Relaxed structures: Mg11ZnSc

A second Zn atom was put on Mg sites at different distances from the first, in Zn-doped Mg12Sc. All runs used one cell of 13 atoms, in which the atoms and the lattice relaxed.

Mg11ZnSc (C2/m), relaxed in r2SCAN (our DFT code):
{"group": "C2/m", "cell": {"a": 5.71, "b": 14.254, "c": 7.558, "beta": 110.97}, "sites": [["Mg", "2c", 0, 0, 0.5], ["Mg", "4e", 0.25, 0.25, 0], ["Mg", "8j", 0.0985, 0.3974, 0.2138], ["Mg", "8j", 0.1786, 0.1714, 0.3539], ["Sc", "2a", 0, 0, 0], ["Zn", "2d", 0, 0.5, 0.5]]}

Mg11ZnSc (C2/m), relaxed in PBEsol (our DFT code):
{"group": "C2/m", "cell": {"a": 5.701, "b": 14.199, "c": 7.539, "beta": 111.03}, "sites": [["Mg", "2c", 0, 0, 0.5], ["Mg", "4e", 0.25, 0.25, 0], ["Mg", "8j", 0.0982, 0.3975, 0.2135], ["Mg", "8j", 0.1788, 0.171, 0.3534], ["Sc", "2a", 0, 0, 0], ["Zn", "2d", 0, 0.5, 0.5]]}

Mg11ZnSc (C2/m), relaxed in LDA (VASP):
{"group": "C2/m", "cell": {"a": 5.631, "b": 14.019, "c": 7.441, "beta": 111.0}, "sites": [["Mg", "2c", 0, 0, 0.5], ["Mg", "4e", 0.25, 0.25, 0], ["Mg", "8j", 0.0978, 0.3976, 0.2136], ["Mg", "8j", 0.179, 0.1707, 0.3534], ["Sc", "2a", 0, 0, 0], ["Zn", "2d", 0, 0.5, 0.5]]}

Mg11ZnSc (C2/m), relaxed in r2SCAN+rVV10 (our DFT code):
{"group": "C2/m", "cell": {"a": 5.699, "b": 14.227, "c": 7.541, "beta": 110.97}, "sites": [["Mg", "2c", 0, 0, 0.5], ["Mg", "4e", 0.25, 0.25, 0], ["Mg", "8j", 0.0984, 0.3974, 0.2137], ["Mg", "8j", 0.1787, 0.1714, 0.3539], ["Sc", "2a", 0, 0, 0], ["Zn", "2d", 0, 0.5, 0.5]]}

Mg11ZnSc (C2/m), relaxed in MS1 (VASP):
{"group": "C2/m", "cell": {"a": 5.747, "b": 14.319, "c": 7.593, "beta": 111.05}, "sites": [["Mg", "2c", 0, 0, 0.5], ["Mg", "4e", 0.25, 0.25, 0], ["Mg", "8j", 0.0986, 0.3971, 0.2134], ["Mg", "8j", 0.1798, 0.1708, 0.3541], ["Sc", "2a", 0, 0, 0], ["Zn", "2d", 0, 0.5, 0.5]]}

Mg10Zn2Sc (P1), close pair, relaxed in r2SCAN (our DFT code):
13
Lattice="0.0378 0.0315 5.6668 4.9063 -5.01 2.8402 4.8164 4.954 -2.7728" pbc="T T T"
Mg 2.511 2.494 -1.368
Mg 3.372 0.053 0.058
Zn 4.81 2.758 0.126
Zn 2.5 2.515 1.457
Mg 7.234 2.468 1.455
Mg 1.871 0.032 2.827
Mg 4.795 1.448 2.768
Mg 4.954 -1.532 2.867
Mg 7.9 -0.081 2.941
Sc 4.856 4.927 2.898
Mg 7.159 2.509 4.295
Mg 4.952 -2.741 5.661
Mg 6.415 -0.047 5.701

Mg10Zn2Sc (P1), close pair, relaxed in PBEsol (our DFT code):
13
Lattice="0.0386 0.0261 5.6611 4.8829 -4.995 2.8428 4.7991 4.9455 -2.7739" pbc="T T T"
Mg 2.514 2.498 -1.375
Mg 3.344 0.06 0.062
Zn 4.79 2.74 0.139
Mg 7.208 2.467 1.45
Zn 2.496 2.516 1.455
Mg 1.842 0.033 2.827
Mg 4.778 1.431 2.756
Mg 4.937 -1.543 2.868
Mg 7.888 -0.074 2.941
Sc 4.836 4.897 2.888
Mg 7.118 2.51 4.284
Mg 4.931 -2.72 5.661
Mg 6.395 -0.043 5.694

Mg10Zn2Sc (P1), close pair, relaxed in LDA (VASP):
13
Lattice="0.0391 0.0263 5.5926 4.8164 -4.9271 2.8089 4.7353 4.8809 -2.7389" pbc="T T T"
Mg 2.489 2.468 -1.359
Mg 3.295 0.064 0.065
Zn 4.727 2.705 0.146
Mg 7.115 2.434 1.431
Zn 2.459 2.482 1.437
Mg 4.711 1.412 2.71
Mg 4.875 -1.526 2.836
Mg 1.812 0.034 2.795
Mg 7.79 -0.072 2.912
Sc 4.774 4.831 2.857
Mg 7.012 2.481 4.231
Mg 4.865 -2.677 5.597
Mg 6.313 -0.04 5.625

Mg10Zn2Sc (P1), close pair, relaxed in r2SCAN+rVV10 (our DFT code):
13
Lattice="0.0382 0.0312 5.6538 4.8979 -4.9991 2.8344 4.8056 4.9412 -2.7662" pbc="T T T"
Mg 2.506 2.488 -1.365
Mg 3.366 0.053 0.058
Zn 4.799 2.753 0.127
Zn 2.497 2.509 1.454
Mg 7.218 2.462 1.452
Mg 1.868 0.032 2.82
Mg 4.786 1.442 2.764
Mg 4.945 -1.532 2.861
Mg 7.882 -0.082 2.935
Sc 4.845 4.911 2.89
Mg 7.145 2.501 4.286
Mg 4.944 -2.738 5.648
Mg 6.401 -0.048 5.688

Mg10Zn2Sc (P-1), far pair, relaxed in r2SCAN (our DFT code):
{"group": "P-1", "cell": {"a": 5.59, "b": 7.476, "c": 7.496, "alpha": 82.38, "beta": 69.3, "gamma": 69.26}, "sites": [["Mg", "1b", 0, 0, 0.5], ["Mg", "1c", 0, 0.5, 0], ["Mg", "2i", 0.0004, 0.347, 0.653], ["Mg", "2i", 0.3049, 0.2093, 0.2092], ["Mg", "2i", 0.3508, 0.6524, 0.6523], ["Mg", "2i", 0.4999, 0.7896, 0.2102], ["Sc", "1a", 0, 0, 0], ["Zn", "1e", 0.5, 0.5, 0], ["Zn", "1f", 0.5, 0, 0.5]]}

Mg10Zn2Sc (P-1), far pair, relaxed in PBEsol (our DFT code):
{"group": "P-1", "cell": {"a": 5.582, "b": 7.457, "c": 7.464, "alpha": 82.35, "beta": 69.23, "gamma": 69.21}, "sites": [["Mg", "1b", 0, 0, 0.5], ["Mg", "1c", 0, 0.5, 0], ["Mg", "2i", 0.0001, 0.3463, 0.6535], ["Mg", "2i", 0.3056, 0.209, 0.209], ["Mg", "2i", 0.3504, 0.6531, 0.6528], ["Mg", "2i", 0.4999, 0.2103, 0.7898], ["Sc", "1a", 0, 0, 0], ["Zn", "1e", 0.5, 0.5, 0], ["Zn", "1f", 0.5, 0, 0.5]]}

Mg10Zn2Sc (P-1), far pair, relaxed in LDA (VASP):
{"group": "P-1", "cell": {"a": 5.509, "b": 7.358, "c": 7.365, "alpha": 82.35, "beta": 69.27, "gamma": 69.22}, "sites": [["Mg", "1b", 0, 0, 0.5], ["Mg", "1c", 0, 0.5, 0], ["Mg", "2i", 0.0002, 0.3459, 0.6538], ["Mg", "2i", 0.3063, 0.2088, 0.2088], ["Mg", "2i", 0.3504, 0.6534, 0.6532], ["Mg", "2i", 0.5, 0.7896, 0.2102], ["Sc", "1a", 0, 0, 0], ["Zn", "1e", 0.5, 0.5, 0], ["Zn", "1f", 0.5, 0, 0.5]]}

Mg10Zn2Sc (P-1), far pair, relaxed in r2SCAN+rVV10 (our DFT code):
{"group": "P-1", "cell": {"a": 5.577, "b": 7.455, "c": 7.482, "alpha": 82.39, "beta": 69.27, "gamma": 69.27}, "sites": [["Mg", "1b", 0, 0, 0.5], ["Mg", "1c", 0, 0.5, 0], ["Mg", "2i", 0.0007, 0.347, 0.653], ["Mg", "2i", 0.305, 0.2093, 0.2092], ["Mg", "2i", 0.3508, 0.6525, 0.6524], ["Mg", "2i", 0.4999, 0.7897, 0.2101], ["Sc", "1a", 0, 0, 0], ["Zn", "1e", 0.5, 0.5, 0], ["Zn", "1f", 0.5, 0, 0.5]]}

Mg10Zn2Sc (P-1), far pair, relaxed in MS1 (VASP):
{"group": "P-1", "cell": {"a": 5.629, "b": 7.515, "c": 7.524, "alpha": 82.32, "beta": 69.11, "gamma": 69.07}, "sites": [["Mg", "1b", 0, 0, 0.5], ["Mg", "1c", 0, 0.5, 0], ["Mg", "2i", 0, 0.6538, 0.3463], ["Mg", "2i", 0.3045, 0.2092, 0.2092], ["Mg", "2i", 0.352, 0.6531, 0.6528], ["Mg", "2i", 0.4999, 0.2111, 0.789], ["Sc", "1a", 0, 0, 0], ["Zn", "1e", 0.5, 0.5, 0], ["Zn", "1f", 0.5, 0, 0.5]]}
